Relaxed structures: Fm-3m LuS(100) on P-6m2 WN(10-10)

5 cells of LuS(100) on 9 of WN(10-10), with [031] along [1-210]; the film is strained by +2.6% and +1.1% in the plane and −0.2% along its normal. The learned potential PET-MAD placed the film on the substrate, for up to three pairs of terminations. DFT then relaxed up to 6 Å on each side of the interface, with the rest of the substrate held and the rest of the film rigid, and the same atoms of each slab alone.

The interface (25 Lu, 45 N, 25 S and 45 W atoms), relaxed in r2SCAN+rVV10:
140
Lattice="8.5346 0 0 0 8.6633 0 0 0 38.4" pbc="T T F"
W 0 2.885 7.21
W 2.845 2.885 7.21
W 5.69 2.885 7.21
W 0 5.773 7.21
W 2.845 5.773 7.21
W 5.69 5.773 7.21
W 0 8.661 7.21
W 2.845 8.661 7.21
W 5.69 8.661 7.21
N 1.423 1.442 7.921
N 4.268 1.442 7.921
N 7.113 1.442 7.921
N 1.423 4.33 7.921
N 4.268 4.33 7.921
N 7.113 4.33 7.921
N 1.423 7.217 7.921
N 4.268 7.217 7.921
N 7.113 7.217 7.921
W 1.421 2.886 9.576
W 4.265 2.886 9.576
W 7.11 2.886 9.576
W 1.421 5.774 9.576
W 4.265 5.774 9.576
W 7.11 5.774 9.576
W 1.421 8.662 9.576
W 4.265 8.662 9.576
W 7.11 8.662 9.576
N 0 1.445 10.42
N 2.845 1.445 10.42
N 5.689 1.445 10.42
N 0 4.333 10.42
N 2.845 4.333 10.42
N 5.689 4.333 10.42
N 0 7.221 10.42
N 2.845 7.221 10.42
N 5.689 7.221 10.42
W 0 0 12.054
W 2.845 0 12.054
W 5.69 0 12.054
W 0 2.888 12.054
W 2.845 2.888 12.054
W 5.69 2.888 12.054
W 0 5.776 12.054
W 2.845 5.776 12.054
W 5.69 5.776 12.054
N 1.422 1.444 12.876
N 4.267 1.444 12.876
N 7.112 1.444 12.876
N 1.422 4.332 12.876
N 4.267 4.332 12.876
N 7.112 4.332 12.876
N 1.422 7.219 12.876
N 4.267 7.219 12.876
N 7.112 7.219 12.876
W 4.223 0.004 14.542
W 7.154 0.002 14.54
W 1.45 2.907 14.526
W 7.083 2.874 14.506
W 1.393 5.763 14.526
W 4.296 5.795 14.507
W 1.423 0.003 14.578
W 4.243 2.915 14.551
W 7.135 5.756 14.553
N 5.681 1.402 15.328
N 0.006 1.547 15.3
N 2.851 1.484 15.312
N 5.689 4.334 15.277
N 8.532 4.288 15.333
N 2.846 4.382 15.333
N 2.838 7.122 15.299
N 8.527 7.189 15.311
N 5.697 7.269 15.329
W 0.015 0.02 16.923
W 5.679 2.888 16.932
W 5.699 5.781 16.932
W 2.829 8.65 16.923
W 5.689 0.004 16.982
W 2.848 2.9 17.003
W 8.525 2.887 17.003
W 2.853 5.782 17.003
W 8.531 5.77 17.003
N 1.518 1.424 17.762
N 4.246 1.442 17.788
N 7.114 1.479 17.794
N 7.077 4.229 17.771
N 1.422 4.335 17.798
N 4.302 4.44 17.77
N 1.326 7.246 17.762
N 4.265 7.192 17.794
N 7.132 7.229 17.788
Lu 3.082 1.051 19.651
Lu 6.686 2.642 19.663
Lu 4.694 6.037 19.664
Lu 8.296 7.627 19.651
Lu 1.424 4.341 19.933
S 5.689 0.008 20.492
S 0.565 1.738 20.56
S 4.001 3.476 20.556
S 7.379 5.204 20.556
S 2.28 6.945 20.56
Lu 5.69 0.009 23.1
S 3.131 0.876 23.113
S 6.543 2.607 23.113
S 1.423 4.341 23.102
S 4.837 6.075 23.113
S 8.249 7.807 23.113
Lu 0.569 1.744 23.152
Lu 3.983 3.473 23.154
Lu 7.396 5.21 23.154
Lu 2.276 6.939 23.151
S 5.69 0.009 25.823
Lu 3.13 0.876 25.823
S 0.569 1.742 25.823
Lu 6.543 2.608 25.823
S 3.983 3.475 25.823
Lu 1.423 4.341 25.823
S 7.397 5.207 25.823
Lu 4.836 6.074 25.823
S 2.276 6.94 25.823
Lu 8.25 7.806 25.823
Lu 5.692 0.01 28.512
S 3.13 0.878 28.453
Lu 0.571 1.743 28.512
S 6.544 2.611 28.453
Lu 3.985 3.476 28.512
S 1.423 4.343 28.453
Lu 7.399 5.208 28.512
S 4.837 6.076 28.453
Lu 2.278 6.941 28.512
S 8.251 7.809 28.453
Lu 3.135 0.874 31.009
Lu 6.548 2.606 31.009
Lu 1.428 4.339 31.009
Lu 4.842 6.071 31.009
Lu 8.255 7.804 31.009
S 5.696 0.01 31.305
S 0.575 1.742 31.305
S 3.989 3.475 31.305
S 7.403 5.207 31.305
S 2.282 6.94 31.305

The strained slab of Fm-3m LuS(100) alone (25 Lu and 25 S atoms), relaxed in r2SCAN+rVV10:
50
Lattice="8.5346 0 0 0 8.6633 0 0 0 24" pbc="T T F"
S 5.694 0.025 6.501
S 0.573 1.758 6.501
S 3.986 3.49 6.501
S 7.401 5.223 6.501
S 2.28 6.956 6.501
Lu 3.133 0.892 6.862
Lu 6.547 2.624 6.862
Lu 1.426 4.357 6.862
Lu 4.84 6.09 6.862
Lu 8.254 7.822 6.862
Lu 5.693 0.026 9.26
Lu 0.572 1.759 9.26
Lu 3.986 3.492 9.26
Lu 7.399 5.224 9.259
Lu 2.279 6.957 9.26
S 3.132 0.893 9.397
S 6.546 2.625 9.397
S 1.425 4.358 9.397
S 4.839 6.091 9.397
S 8.253 7.823 9.397
S 5.692 0.026 12.002
Lu 3.132 0.893 12.002
S 0.571 1.759 12.002
Lu 6.545 2.625 12.002
S 3.985 3.492 12.002
Lu 1.425 4.358 12.002
S 7.399 5.224 12.002
Lu 4.838 6.091 12.002
S 2.278 6.957 12.002
Lu 8.252 7.823 12.002
S 3.132 0.895 14.632
S 6.546 2.628 14.632
S 1.425 4.361 14.632
S 4.839 6.093 14.632
S 8.253 7.826 14.632
Lu 5.694 0.027 14.69
Lu 0.573 1.76 14.69
Lu 3.987 3.493 14.69
Lu 7.401 5.225 14.69
Lu 2.28 6.958 14.69
Lu 3.137 0.891 17.187
Lu 6.551 2.623 17.187
Lu 1.43 4.356 17.187
Lu 4.844 6.088 17.187
Lu 8.258 7.821 17.187
S 5.698 0.027 17.483
S 0.577 1.759 17.483
S 3.991 3.492 17.483
S 7.405 5.224 17.483
S 2.284 6.957 17.483
